Relaxed crystal structures

K4IrO4 (I4/m), relaxed in r2SCAN:
{"group": "I4/m", "cell": {"a": 7.804, "c": 5.373}, "sites": [["K", "8h", 0.2053, 0.4114, 0], ["Ir", "2a", 0, 0, 0], ["O", "8h", 0.2341, 0.0755, 0]]}

K3IrO2 (P42/mnm), relaxed in r2SCAN:
{"group": "P4_2/mnm", "cell": {"a": 6.18, "c": 7.096}, "sites": [["Ir", "2a", 0, 0, 0], ["K", "2b", 0, 0, 0.5], ["K", "4d", 0, 0.5, 0.25], ["O", "4f", 0.2147, 0.2147, 0]]}

K2IrO2 (I4/mmm), relaxed in r2SCAN:
{"group": "I4/mmm", "cell": {"a": 3.847, "c": 13.571}, "sites": [["Ir", "2a", 0, 0, 0], ["K", "4e", 0, 0, 0.3399], ["O", "4e", 0, 0, 0.1377]]}

K3LiIrO4 (C2/m), relaxed in r2SCAN:
{"group": "C2/m", "cell": {"a": 11.535, "b": 5.377, "c": 10.365, "beta": 101.8}, "sites": [["Ir", "4i", 0.2141, 0, 0.2448], ["O", "4i", 0.3529, 0, 0.1779], ["O", "4i", 0.3055, 0, 0.4183], ["O", "4i", 0.0631, 0, 0.301], ["O", "4i", 0.1241, 0, 0.0628], ["Li", "4i", 0.9789, 0, 0.1137], ["K", "4i", 0.5395, 0, 0.3458], ["K", "4i", 0.1479, 0, 0.5685], ["K", "4i", 0.3059, 0, 0.9367]]}

Na3LiIrO4 (P-1), relaxed in r2SCAN:
{"group": "P-1", "cell": {"a": 4.604, "b": 5.459, "c": 10.297, "alpha": 88.62, "beta": 90.13, "gamma": 64.82}, "sites": [["Ir", "2i", 0.7348, 0.5153, 0.2549], ["O", "2i", 0.5301, 0.8594, 0.1679], ["O", "2i", 0.6576, 0.6776, 0.4211], ["O", "2i", 0.9235, 0.1608, 0.3387], ["O", "2i", 0.8361, 0.3336, 0.0938], ["Li", "2i", 0.0574, 0.9869, 0.1742], ["Na", "2i", 0.4457, 0.1183, 0.3575], ["Na", "2i", 0.862, 0.2826, 0.5517], ["Na", "2i", 0.6403, 0.7093, 0.9564]]}

Cs3IrO2 (P42/mnm), relaxed in r2SCAN:
{"group": "P4_2/mnm", "cell": {"a": 6.688, "c": 7.86}, "sites": [["Ir", "2a", 0, 0, 0], ["Cs", "2b", 0, 0, 0.5], ["Cs", "4d", 0, 0.5, 0.25], ["O", "4f", 0.1988, 0.1988, 0]]}

Rb3IrO2 (P42/mnm), relaxed in r2SCAN:
{"group": "P4_2/mnm", "cell": {"a": 6.419, "c": 7.431}, "sites": [["Ir", "2a", 0, 0, 0], ["Rb", "2b", 0, 0, 0.5], ["Rb", "4d", 0, 0.5, 0.25], ["O", "4f", 0.207, 0.207, 0]]}

Li3IrO4 (P-1), relaxed in r2SCAN:
{"group": "P-1", "cell": {"a": 5.103, "b": 5.155, "c": 5.857, "alpha": 91.32, "beta": 90.04, "gamma": 110.78}, "sites": [["Li", "2i", 0.0011, 0.2325, 0.4014], ["Li", "2i", 0.0058, 0.7566, 0.1362], ["Li", "2i", 0.4891, 0.764, 0.3836], ["Ir", "2i", 0.4974, 0.7449, 0.862], ["O", "2i", 0.2562, 0.0134, 0.3635], ["O", "2i", 0.2563, 0.52, 0.6394], ["O", "2i", 0.2701, 0.4888, 0.1113], ["O", "2i", 0.2794, 0.0069, 0.8866]]}
